Relaxed structures: P63/mmc Mg(0001) on P6/mmm NdGa2(10-11)

8 cells of Mg(0001) on 3 of NdGa2(10-11), with [5-1-40] along [1-10-1]; the film is strained by +3.7% and +1.0% in the plane and −1.1% along its normal. The learned potential PET-MAD placed the film on the substrate, for up to three pairs of terminations. DFT then relaxed up to 6 Å on each side of the interface, with the rest of the substrate held and the rest of the film rigid, and the same atoms of each slab alone.

The interface (Ga30Mg40Nd15), relaxed in r2SCAN+rVV10:
85
Lattice="-6.348 -5.6444 0 6.348 -5.6444 0 0 0 38.4" pbc="T T F"
Ga 2.11 -7.45 6.872
Ga -2.123 -7.45 6.872
Ga -0.006 -1.806 6.872
Nd -0.005 -9.616 7.093
Nd -2.121 -3.972 7.093
Nd 2.111 -3.972 7.093
Ga -4.238 -6.411 7.601
Ga -0.006 -6.411 7.601
Ga 4.226 -6.411 7.601
Ga -4.237 -4.625 9.391
Ga -0.006 -4.625 9.391
Ga 4.226 -4.625 9.391
Nd -2.11 -7.082 10.073
Nd 2.122 -7.082 10.073
Nd 0.006 -1.438 10.073
Ga -0.005 -9.526 10.43
Ga -2.122 -3.882 10.43
Ga 2.11 -3.882 10.43
Ga 0 -7.978 12.375
Ga -2.116 -2.334 12.375
Ga 2.116 -2.334 12.375
Nd -4.232 -4.76 12.839
Nd 0 -4.76 12.839
Nd 4.232 -4.76 12.839
Ga -2.116 -7.185 13.304
Ga 2.116 -7.185 13.304
Ga 0 -1.541 13.304
Ga 0.004 -11.271 15.187
Ga -2.136 -5.631 15.185
Ga 2.131 -5.635 15.184
Nd -2.123 -2.382 15.647
Nd 2.125 -2.382 15.639
Nd 0.002 -8.026 15.688
Ga -0.003 -4.812 16.024
Ga -4.245 -4.762 16.108
Ga 4.246 -4.77 16.085
Ga -0.005 -3.258 17.888
Ga -2.088 -8.898 18.074
Ga 2.093 -8.904 18.137
Nd -2.146 -5.656 18.309
Nd 2.146 -5.645 18.292
Nd 0.002 -0.044 18.361
Ga -2.085 -2.316 18.883
Ga 2.089 -2.333 18.851
Ga -0.002 -7.839 19.006
Mg 0.087 -3.756 20.691
Mg 3.356 -3.831 20.944
Mg -3.104 -3.866 21.052
Mg -4.553 -6.611 21.178
Mg 4.743 -6.616 21.209
Mg 0.119 -9.567 21.268
Mg 1.62 -6.784 21.293
Mg -1.373 -6.722 21.302
Mg 1.677 -4.83 23.65
Mg -3.054 -7.694 23.715
Mg 3.271 -7.694 23.74
Mg -4.622 -4.835 23.741
Mg -1.449 -4.826 23.692
Mg 4.835 -4.832 23.74
Mg 0.107 -2.03 23.651
Mg 0.111 -7.691 23.805
Mg 0.11 -9.54 26.258
Mg -4.651 -6.718 26.258
Mg -1.477 -6.718 26.258
Mg 1.697 -6.718 26.258
Mg 4.871 -6.718 26.258
Mg -3.064 -3.895 26.258
Mg 0.11 -3.895 26.258
Mg 3.284 -3.895 26.258
Mg -3.063 -7.689 28.826
Mg 0.111 -7.689 28.826
Mg 3.285 -7.689 28.826
Mg -4.65 -4.867 28.826
Mg -1.476 -4.867 28.826
Mg 1.698 -4.867 28.826
Mg 4.872 -4.867 28.826
Mg 0.111 -2.045 28.826
Mg 0.11 -9.541 31.409
Mg -4.651 -6.719 31.409
Mg -1.477 -6.719 31.409
Mg 1.697 -6.719 31.409
Mg 4.871 -6.719 31.409
Mg -3.064 -3.897 31.409
Mg 0.11 -3.897 31.409
Mg 3.284 -3.897 31.409

The strained slab of P63/mmc Mg(0001) alone (Mg40), relaxed in r2SCAN+rVV10:
40
Lattice="-6.348 -5.6444 0 6.348 -5.6444 0 0 0 24" pbc="T T F"
Mg 0.111 -9.554 6.871
Mg -4.651 -6.732 6.871
Mg -1.476 -6.731 6.871
Mg 1.698 -6.732 6.871
Mg 4.872 -6.731 6.871
Mg -3.063 -3.909 6.871
Mg 0.111 -3.91 6.871
Mg 3.285 -3.909 6.871
Mg -3.063 -7.686 9.485
Mg 0.111 -7.686 9.485
Mg 3.285 -7.685 9.485
Mg -4.65 -4.864 9.485
Mg -1.476 -4.863 9.485
Mg 1.698 -4.863 9.485
Mg 4.872 -4.863 9.485
Mg 0.111 -2.041 9.485
Mg 0.111 -9.545 11.998
Mg -4.651 -6.723 11.998
Mg -1.476 -6.723 11.998
Mg 1.697 -6.723 11.998
Mg 4.872 -6.723 11.998
Mg -3.063 -3.901 11.998
Mg 0.111 -3.901 11.998
Mg 3.285 -3.901 11.998
Mg -3.062 -7.694 14.566
Mg 0.112 -7.694 14.566
Mg 3.286 -7.694 14.566
Mg -4.649 -4.872 14.566
Mg -1.475 -4.872 14.566
Mg 1.699 -4.872 14.566
Mg 4.873 -4.872 14.566
Mg 0.112 -2.05 14.566
Mg 0.111 -9.547 17.15
Mg -4.65 -6.724 17.15
Mg -1.476 -6.725 17.15
Mg 1.698 -6.724 17.15
Mg 4.872 -6.724 17.15
Mg -3.063 -3.902 17.15
Mg 0.111 -3.902 17.15
Mg 3.285 -3.902 17.15
